Relaxed surfaces of MnF6K5ZrTaO5 (P4/nmm)

Miller indices refer to the conventional cell with roughly a = 5.8 Å, c = 17.4 Å. A slab's termination, or an adsorbate's site, needn't be the most stable one. Unless it was free, the lattice is the bulk crystal's, which may come from another functional.

A (001) slab (12 F, 10 K, 2 Mn, 10 O, 2 Ta and 2 Zr atoms), relaxed in r2SCAN+rVV10+U with the first 12 atoms held:
38
Lattice="5.7337 0 0 0 5.7337 0 0 0 30.6024" pbc="T T F"
F 4.3 1.433 12.048
F 1.433 4.3 12.048
F 1.433 1.433 14.472
F 4.3 4.3 14.536
K 4.3 1.433 14.632
K 1.433 4.3 14.632
O 2.908 2.908 16.521
O 5.693 2.908 16.521
O 2.908 5.693 16.521
O 5.693 5.693 16.521
Zr 1.433 1.433 16.632
Ta 4.3 4.3 16.69
F 4.3 1.433 7.791
F 1.433 4.3 7.791
K 1.433 1.433 7.956
K 4.3 4.3 7.959
F -0.001 -0.001 9.917
F 2.867 -0.001 9.917
Mn 4.3 1.433 9.91
F -0.001 2.867 9.917
F 2.867 2.867 9.917
Mn 1.433 4.3 9.91
K 1.433 1.433 11.881
K 4.3 4.3 11.912
K 4.3 1.433 18.642
K 1.433 4.3 18.642
O 4.3 4.3 18.596
O 1.433 1.433 18.699
Ta 1.433 1.433 20.609
Zr 4.3 4.3 20.667
O 0.04 0.04 20.778
O 2.827 0.04 20.778
O 0.04 2.827 20.778
O 2.827 2.827 20.778
F 1.433 1.433 22.736
K 4.3 1.433 22.656
K 1.433 4.3 22.656
F 4.3 4.3 22.807

A (100) slab (24 F, 20 K, 4 Mn, 20 O, 4 Ta and 4 Zr atoms), relaxed in r2SCAN+rVV10+U with the first 32 atoms held:
76
Lattice="5.7337 0 0 0 17.467 0 0 0 27.109" pbc="T T F"
Mn 1.433 0 12.121
K 4.3 1.994 12.121
F 1.433 2.134 12.121
F 4.3 4.622 12.121
K 1.433 4.718 12.121
Ta 4.3 6.777 12.121
K 1.433 8.734 12.121
O 4.3 8.683 12.121
Zr 4.3 10.749 12.121
K 1.433 12.749 12.121
F 4.3 12.908 12.121
F 1.433 15.333 12.121
K 4.3 15.504 12.121
O 2.908 6.608 13.514
O 5.693 6.608 13.514
F 0 0 13.555
F 2.867 0 13.555
O 0.041 10.859 13.595
O 2.826 10.859 13.595
Mn 4.3 0 14.988
K 1.433 1.963 14.988
F 4.3 2.134 14.988
F 1.433 4.559 14.988
K 4.3 4.718 14.988
Zr 1.433 6.718 14.988
K 4.3 8.734 14.988
O 1.433 8.784 14.988
Ta 1.433 10.69 14.988
K 4.3 12.749 14.988
F 1.433 12.845 14.988
F 4.3 15.333 14.988
K 1.433 15.473 14.988
K 0.163 8.799 6.836
O 0.566 6.507 7.731
O 1.025 11.052 7.722
F 2.607 0.005 8.045
K 4.447 4.691 9.149
K 4.491 12.844 9.132
Mn 4.25 0.015 9.159
K 1.55 2.015 9.314
F 4.474 2.073 9.311
O 1.497 8.812 9.333
F 4.466 15.416 9.296
K 1.558 15.466 9.326
Zr 1.374 6.734 9.407
Ta 1.464 10.7 9.447
F 1.676 4.571 9.463
F 1.571 12.903 9.554
F 0.177 0.001 10.445
O 3.086 10.93 10.445
O 3.081 6.58 10.65
O 0.079 10.913 10.678
F 3.05 0.007 10.828
O 0.027 6.549 10.814
O 2.894 10.918 16.295
F 0.183 17.46 16.281
O 2.946 6.554 16.431
O 0.214 10.887 16.459
F 3.044 0 16.663
O 0.22 6.538 16.664
F 4.438 4.564 17.555
F 4.543 12.896 17.646
Ta 4.33 6.767 17.662
Zr 4.241 10.733 17.702
K 4.425 2 17.783
F 1.599 2.051 17.813
O 4.364 8.655 17.776
F 1.607 15.394 17.798
K 4.416 15.452 17.795
K 1.624 4.623 17.977
K 1.58 12.776 17.959
Mn 1.384 17.452 17.95
F 5.474 17.462 19.063
O 3.892 6.415 19.387
O 3.431 10.96 19.377
K 3.025 8.668 20.271

A (210) slab (60 F, 50 K, 10 Mn, 50 O, 10 Ta and 10 Zr atoms), relaxed in r2SCAN+rVV10+U with the first 70 atoms held:
190
Lattice="12.821 0 0 0 17.467 0 0 0 28.381" pbc="T T F"
Mn 0.641 0 12.267
K 7.052 1.994 12.267
F 0.641 2.134 12.267
F 7.052 4.622 12.267
K 0.641 4.718 12.267
Ta 7.052 6.777 12.267
K 0.641 8.734 12.267
O 7.052 8.683 12.267
Zr 7.052 10.749 12.267
K 0.641 12.749 12.267
F 7.052 12.908 12.267
F 0.641 15.333 12.267
K 7.052 15.504 12.267
F 2.564 0 12.908
F 8.975 0 12.908
O 8.92 6.608 12.89
O 2.582 10.859 12.854
O 9.029 10.859 12.927
O 2.546 6.608 12.963
Mn 4.487 0 13.549
K 10.898 1.963 13.549
F 4.487 2.134 13.549
F 10.898 4.559 13.549
K 4.487 4.718 13.549
Zr 10.898 6.718 13.549
K 4.487 8.734 13.549
O 10.898 8.784 13.549
Ta 10.898 10.69 13.549
K 4.487 12.749 13.549
F 10.898 12.845 13.549
F 4.487 15.333 13.549
K 10.898 15.473 13.549
O 6.429 6.608 14.136
F 0 0 14.191
F 6.411 0 14.191
O 0.055 6.608 14.209
O 6.392 10.859 14.245
O 12.766 10.859 14.172
Mn 8.334 0 14.832
K 1.923 1.994 14.832
F 8.334 2.134 14.832
F 1.923 4.622 14.832
K 8.334 4.718 14.832
Ta 1.923 6.777 14.832
O 1.923 8.683 14.832
K 8.334 8.734 14.832
Zr 1.923 10.749 14.832
K 8.334 12.749 14.832
F 1.923 12.908 14.832
F 8.334 15.333 14.832
K 1.923 15.504 14.832
O 10.275 10.859 15.418
F 3.846 0 15.473
F 10.257 0 15.473
O 3.792 6.608 15.454
O 10.239 6.608 15.527
O 3.901 10.859 15.491
Mn 12.18 0 16.114
K 5.769 1.963 16.114
F 12.18 2.134 16.114
F 5.769 4.559 16.114
K 12.18 4.718 16.114
Zr 5.769 6.718 16.114
K 12.18 8.734 16.114
O 5.769 8.784 16.114
Ta 5.769 10.69 16.114
K 12.18 12.749 16.114
F 5.769 12.845 16.114
F 12.18 15.333 16.114
K 5.769 15.473 16.114
O 7.477 11.174 7.246
F 7.727 5.24 7.699
F 0.044 0.031 7.837
O 0.16 6.618 7.952
Mn 1.942 0.036 8.339
K 2.102 8.544 8.319
K 1.924 4.717 8.368
O 8.439 8.787 8.419
F 3.967 0.04 8.627
F 1.948 2.122 8.64
K 8.403 2.103 8.593
Zr 8.581 6.832 8.619
Ta 8.573 10.759 8.567
O 10.496 10.892 8.598
K 2.065 12.888 8.58
K 8.428 15.336 8.645
F 1.957 15.407 8.642
F 9.983 0.043 8.86
F 8.597 12.855 8.944
O 10.351 6.406 9.069
O 3.845 6.612 9.066
O 3.808 10.93 9.163
K 5.814 12.652 9.428
K 5.637 8.835 9.461
K 12.266 15.623 9.529
K 12.313 1.921 9.573
F 6.013 2.07 9.613
K 5.66 4.733 9.604
Ta 12.325 6.752 9.628
F 12.346 12.851 9.63
F 5.936 15.396 9.639
Mn 5.688 17.462 9.602
O 12.173 8.699 9.696
F 12.282 4.62 9.845
Zr 12.156 10.712 9.814
O 1.305 10.812 10.214
F 7.628 17.453 10.232
O 7.705 6.577 10.326
O 7.719 10.755 10.271
F 1.432 0.006 10.37
O 1.24 6.642 10.436
Mn 9.609 0.031 10.88
F 9.511 2.158 10.94
Zr 3.261 6.715 10.896
Ta 3.25 10.694 10.924
K 3.153 1.979 10.974
F 3.264 4.536 11.017
O 3.257 8.799 10.97
F 3.139 12.872 11.02
F 9.619 15.391 11.013
K 3.183 15.486 10.989
K 9.8 4.698 11.121
K 9.692 8.671 11.107
K 9.675 12.876 11.183
F 5.051 0.018 11.532
F 11.549 0.054 11.514
O 5.259 6.582 11.621
O 11.51 6.656 11.612
O 5.113 10.882 11.594
O 11.45 10.881 11.615
F 1.308 17.419 16.709
O 1.376 6.583 16.767
O 7.712 6.582 16.791
O 1.318 10.815 16.775
O 7.565 10.891 16.765
F 7.719 17.456 16.818
K 3.188 4.593 17.191
K 9.483 1.964 17.335
K 3.137 8.787 17.263
K 3.062 12.767 17.269
F 3.132 2.097 17.375
F 9.709 4.572 17.36
O 9.56 8.665 17.428
F 9.602 12.951 17.396
K 9.508 15.523 17.382
Ta 9.574 6.772 17.458
Zr 9.565 10.756 17.491
F 3.234 15.314 17.507
Mn 3.2 17.449 17.484
O 11.59 10.809 17.939
F 5.168 0.042 17.965
F 11.711 0.006 18.145
O 5.094 6.685 18.104
O 5.11 10.877 18.055
O 11.519 6.653 18.171
F 0.514 12.85 18.523
K 0.723 1.989 18.608
F 7.027 2.17 18.551
Zr 0.668 6.752 18.566
F 6.928 15.347 18.613
K 0.682 15.439 18.573
F 0.449 4.6 18.716
O 0.666 8.762 18.69
Ta 0.508 10.707 18.749
K 7.129 12.716 18.805
Mn 7.066 0.039 18.882
K 7 4.801 18.927
K 7.185 8.614 18.94
O 9.027 6.504 19.218
F 9.103 0.005 19.279
O 9.002 10.87 19.324
O 2.464 11.084 19.325
F 4.231 4.579 19.45
F 2.491 17.462 19.437
K 4.563 2.043 19.814
K 10.771 4.536 19.773
O 2.31 6.526 19.789
Ta 4.236 6.663 19.808
Zr 4.23 10.591 19.762
O 4.339 8.639 19.929
K 4.571 15.657 19.899
Mn 10.942 0 20.039
K 10.942 12.757 20.011
F 11.302 1.919 20.145
K 10.728 8.927 20.068
F 11.323 15.561 20.159
O 12.657 10.855 20.421
F 6.008 0.09 20.607
F 5.188 12.024 20.789
O 5.344 6.297 21.133

A (111) slab (36 F, 30 K, 6 Mn, 30 O, 6 Ta and 6 Zr atoms), relaxed in r2SCAN+rVV10+U with the first 42 atoms held:
114
Lattice="8.1087 0 0 4.0544 17.9314 0 0 0 27.4153" pbc="T T F"
O 8.109 4.616 11.643
K 4.054 13.697 11.729
K 8.109 13.728 11.737
O 4.054 4.59 11.756
K 2.027 6.674 12.18
K 6.082 6.674 12.18
F 6.082 15.64 12.18
F 10.136 15.64 12.18
O 4.054 8.758 12.605
K 4.054 17.551 12.624
K 8.109 17.582 12.631
O 8.109 8.732 12.717
K 6.082 10.586 13.088
K 10.136 10.586 13.088
F 8.109 2.149 13.211
F 4.054 2.211 13.225
O 2.085 4.145 13.674
O 6.024 4.145 13.674
Ta 4.054 4.309 13.713
Zr 8.109 4.252 13.699
F 6.082 13.103 13.673
F 10.136 13.103 13.673
O 4.054 6.166 14.144
O 8.109 6.265 14.166
F 4.054 15.181 14.155
Mn 6.082 15.181 14.155
F 8.109 15.181 14.155
Mn 10.136 15.181 14.155
Ta 8.109 8.122 14.597
Zr 4.054 8.179 14.611
O 1.97 8.286 14.636
O 6.139 8.286 14.636
F 6.082 17.26 14.637
F 10.136 17.26 14.637
F 8.109 10.221 15.085
F 4.054 10.282 15.099
K 2.027 1.845 15.222
K 6.082 1.845 15.222
O 4.054 3.699 15.593
O 8.109 3.673 15.705
K 4.054 12.811 15.686
K 8.109 12.78 15.679
O 8.109 5.814 7.828
K 8.109 14.991 7.92
K 1.876 7.743 8.158
K 6.232 7.743 8.158
F 6.264 16.838 8.166
F 9.953 16.838 8.166
O 8.109 9.691 8.722
K 8.109 0.49 8.761
O 4.054 9.688 8.788
K 4.054 0.596 8.914
K 6.081 11.424 9.198
K 10.136 11.424 9.198
F 8.109 3.162 9.302
F 4.054 3.069 9.369
Ta 8.109 5.258 9.542
O 2.039 5.116 9.598
O 6.07 5.116 9.598
F 6.337 14.034 9.688
F 9.88 14.034 9.688
Zr 4.054 5.111 9.87
O 4.054 7.151 10.065
Mn 6.065 16.1 10.088
Mn 10.152 16.1 10.088
O 8.109 7.066 10.241
F 4.054 16.041 10.27
F 8.109 16.235 10.326
Ta 4.054 9.038 10.522
Zr 8.109 9.094 10.558
F 1.944 0.239 10.742
F 6.165 0.239 10.743
O 2.102 9.191 10.724
O 6.007 9.191 10.724
F 4.054 11.166 11.149
K 1.912 2.798 11.171
K 6.197 2.798 11.171
F 8.109 11.211 11.228
K 1.948 5.695 16.087
K 6.161 5.695 16.088
F 6.177 14.626 16.188
F 10.04 14.626 16.188
K 4.055 16.631 16.49
K 8.109 16.691 16.525
O 4.055 7.746 16.709
O 8.109 7.801 16.656
F 8.109 1.25 17.044
K 6.075 9.762 17.118
K 10.143 9.762 17.118
Zr 4.055 3.459 17.52
O 2.03 3.2 17.638
O 6.08 3.2 17.638
F 4.055 1.306 17.688
Ta 8.109 3.377 17.757
F 6.344 12.31 17.787
F 9.873 12.31 17.787
O 4.055 5.346 18.224
O 8.109 5.261 18.16
Mn 6.11 14.329 18.209
Mn 10.107 14.329 18.209
F 4.054 14.164 18.259
F 6.072 16.352 18.337
F 10.146 16.352 18.337
Ta 4.055 7.242 18.457
Zr 8.109 7.234 18.492
O 2.118 7.292 18.804
O 5.992 7.292 18.804
F 8.109 14.234 18.887
K 1.856 0.855 19.03
K 6.254 0.855 19.03
F 4.056 9.149 19.077
F 8.11 9.274 19.06
O 8.109 2.538 19.378
K 8.109 11.711 19.558
